Relaxed surfaces of Rh3Mn4Pd2Cd3 (P4/mmm)

Miller indices refer to the conventional cell with roughly a = 3.0 Å, c = 21.0 Å. A slab's termination, or an adsorbate's site, needn't be the most stable one. Unless it was free, the lattice is the bulk crystal's, which may come from another functional.

A (103) slab (24 Cd, 32 Mn, 16 Pd and 24 Rh atoms), relaxed in r2SCAN with the first 40 atoms held:
96
Lattice="5.983 0 0 2.9915 23.0684 0 0 0 27.0772" pbc="T T F"
Cd 1.496 9.074 11.325
Cd 4.487 9.074 11.325
Rh 2.992 21.306 11.62
Rh 5.983 21.306 11.62
Cd 2.992 6.297 11.776
Cd 5.983 6.297 11.776
Rh 2.992 14.356 11.932
Rh 5.983 14.356 11.932
Cd 1.496 3.52 12.227
Cd 4.487 3.52 12.227
Mn 4.487 19.276 12.386
Mn 7.479 19.276 12.386
Mn 4.487 12.334 12.702
Mn 7.479 12.334 12.702
Pd 2.992 1.217 12.878
Pd 5.983 1.217 12.878
Rh 2.992 17.249 13.154
Rh 5.983 17.249 13.154
Pd 2.992 10.214 13.43
Pd 5.983 10.214 13.43
Mn 4.487 22.164 13.606
Mn 7.479 22.164 13.606
Mn 4.487 15.222 13.921
Mn 7.479 15.222 13.921
Cd 1.496 7.91 14.081
Cd 4.487 7.91 14.081
Rh 2.992 20.143 14.376
Rh 5.983 20.143 14.376
Cd 2.992 5.133 14.532
Cd 5.983 5.133 14.532
Rh 2.992 13.192 14.688
Rh 5.983 13.192 14.688
Cd 1.496 2.356 14.982
Cd 4.487 2.356 14.982
Mn 4.487 18.112 15.142
Mn 7.479 18.112 15.142
Mn 1.496 11.17 15.458
Mn 4.487 11.17 15.458
Pd 2.992 0.053 15.633
Pd 5.983 0.053 15.633
Mn 4.487 14.569 7.33
Mn 7.479 14.569 7.33
Pd 2.992 12.525 8.031
Pd 5.983 12.525 8.031
Cd 1.496 10.181 8.448
Cd 4.487 10.181 8.448
Mn 4.487 17.545 8.459
Mn 7.479 17.545 8.459
Cd 2.992 7.383 8.837
Cd 5.983 7.383 8.837
Cd 1.496 4.599 9.196
Cd 4.487 4.599 9.196
Rh 2.992 15.537 9.158
Rh 5.983 15.537 9.158
Mn 4.487 20.41 9.684
Mn 7.479 20.41 9.684
Mn 4.487 13.478 9.99
Mn 7.479 13.478 9.99
Pd 2.992 2.434 10.2
Pd 5.983 2.434 10.2
Rh 2.992 18.426 10.356
Rh 5.983 18.426 10.356
Pd 2.992 11.334 10.672
Pd 5.983 11.334 10.672
Mn 1.496 0.272 10.842
Mn 4.487 0.272 10.842
Mn 4.487 16.393 11.188
Mn 7.479 16.393 11.188
Rh 2.992 16.057 15.877
Rh 5.983 16.057 15.877
Pd 2.992 9.054 16.166
Pd 5.983 9.054 16.166
Mn 4.487 21.028 16.328
Mn 7.479 21.028 16.328
Mn 4.487 14.026 16.674
Mn 7.479 14.026 16.674
Cd 1.496 6.866 17.096
Cd 4.487 6.866 17.096
Rh 2.992 19.046 17.113
Rh 5.983 19.046 17.113
Rh 2.992 12.104 17.302
Rh 5.983 12.104 17.302
Cd 2.992 4.018 17.466
Cd 5.983 4.018 17.466
Mn 4.487 16.991 17.785
Mn 7.479 16.991 17.785
Cd 1.496 1.155 17.858
Cd 4.487 1.155 17.858
Pd 2.992 21.884 18.307
Pd 5.983 21.884 18.307
Rh 2.992 15.043 18.453
Rh 5.983 15.043 18.453
Mn 4.487 19.792 19.155
Mn 7.479 19.792 19.155
Rh 2.992 17.77 19.625
Rh 5.983 17.77 19.625

A (105) slab (30 Cd, 40 Mn, 20 Pd and 30 Rh atoms), relaxed in r2SCAN with the first 38 atoms held:
120
Lattice="5.983 0 0 2.9915 25.9872 0 0 0 26.2913" pbc="T T F"
Cd 4.487 13.22 11.008
Cd 7.479 13.22 11.008
Mn 1.496 2.985 11.12
Mn 4.487 2.985 11.12
Rh 2.992 0.847 11.444
Rh 5.983 0.847 11.444
Mn 4.487 24.687 11.762
Mn 7.479 24.687 11.762
Rh 2.992 22.544 12.083
Rh 5.983 22.544 12.083
Mn 4.487 20.4 12.403
Mn 7.479 20.4 12.403
Rh 2.992 18.253 12.721
Rh 5.983 18.253 12.721
Mn 4.487 16.114 13.045
Mn 7.479 16.114 13.045
Cd 1.496 5.879 13.157
Cd 4.487 5.879 13.157
Pd 2.992 3.49 13.305
Pd 5.983 3.49 13.305
Cd 2.992 8.689 13.306
Cd 5.983 8.689 13.306
Pd 2.992 13.888 13.307
Pd 5.983 13.888 13.307
Cd 1.496 11.499 13.454
Cd 4.487 11.499 13.454
Mn 1.496 1.264 13.567
Mn 4.487 1.264 13.567
Rh 2.992 25.112 13.89
Rh 5.983 25.112 13.89
Mn 4.487 22.965 14.209
Mn 7.479 22.965 14.209
Rh 2.992 20.822 14.529
Rh 5.983 20.822 14.529
Mn 4.487 18.678 14.849
Mn 7.479 18.678 14.849
Rh 2.992 16.531 15.167
Rh 5.983 16.531 15.167
Mn 4.487 23.881 7.447
Mn 7.479 23.881 7.447
Rh 2.992 25.981 7.458
Rh 5.983 25.981 7.458
Cd 1.496 9.255 7.932
Cd 4.487 9.255 7.932
Rh 2.992 21.758 7.978
Rh 5.983 21.758 7.978
Mn 4.487 19.616 8.125
Mn 7.479 19.616 8.125
Cd 2.992 12.159 8.156
Cd 5.983 12.159 8.156
Cd 4.487 15.014 8.436
Cd 7.479 15.014 8.436
Pd 2.992 6.944 8.527
Pd 5.983 6.944 8.527
Pd 2.992 17.395 8.513
Pd 5.983 17.395 8.513
Mn 1.496 4.692 8.683
Mn 4.487 4.692 8.683
Rh 2.992 2.553 9.034
Rh 5.983 2.553 9.034
Mn 1.496 0.422 9.396
Mn 4.487 0.422 9.396
Rh 2.992 24.233 9.634
Rh 5.983 24.233 9.634
Mn 4.487 22.092 9.993
Mn 7.479 22.092 9.993
Rh 2.992 19.922 10.266
Rh 5.983 19.922 10.266
Mn 4.487 17.799 10.632
Mn 7.479 17.799 10.632
Cd 1.496 7.701 10.711
Cd 4.487 7.701 10.711
Cd 2.992 10.464 10.765
Cd 5.983 10.464 10.765
Pd 2.992 15.567 10.846
Pd 5.983 15.567 10.846
Pd 2.992 5.231 10.85
Pd 5.983 5.231 10.85
Mn 4.487 14.358 15.463
Mn 7.479 14.358 15.463
Cd 1.496 4.183 15.646
Cd 4.487 4.183 15.646
Pd 2.992 1.815 15.764
Pd 5.983 1.815 15.764
Pd 2.992 12.098 15.765
Pd 5.983 12.098 15.765
Cd 2.992 6.902 15.853
Cd 5.983 6.902 15.853
Cd 1.496 9.641 15.895
Cd 4.487 9.641 15.895
Mn 4.487 25.551 15.981
Mn 7.479 25.551 15.981
Rh 2.992 23.411 16.343
Rh 5.983 23.411 16.343
Mn 4.487 21.215 16.622
Mn 7.479 21.215 16.622
Rh 2.992 19.004 16.992
Rh 5.983 19.004 16.992
Mn 4.487 16.866 17.381
Mn 7.479 16.866 17.381
Rh 2.992 14.684 17.488
Rh 5.983 14.684 17.488
Mn 1.496 12.57 17.947
Mn 4.487 12.57 17.947
Pd 2.992 10.34 18.094
Pd 5.983 10.34 18.094
Pd 2.992 25.951 18.095
Pd 5.983 25.951 18.095
Cd 1.496 2.342 18.177
Cd 4.487 2.342 18.177
Cd 2.992 5.186 18.48
Cd 5.983 5.186 18.48
Mn 4.487 23.731 18.477
Mn 7.479 23.731 18.477
Rh 2.992 21.587 18.646
Rh 5.983 21.587 18.646
Cd 1.496 8.036 18.687
Cd 4.487 8.036 18.687
Mn 4.487 19.493 19.019
Mn 7.479 19.493 19.019
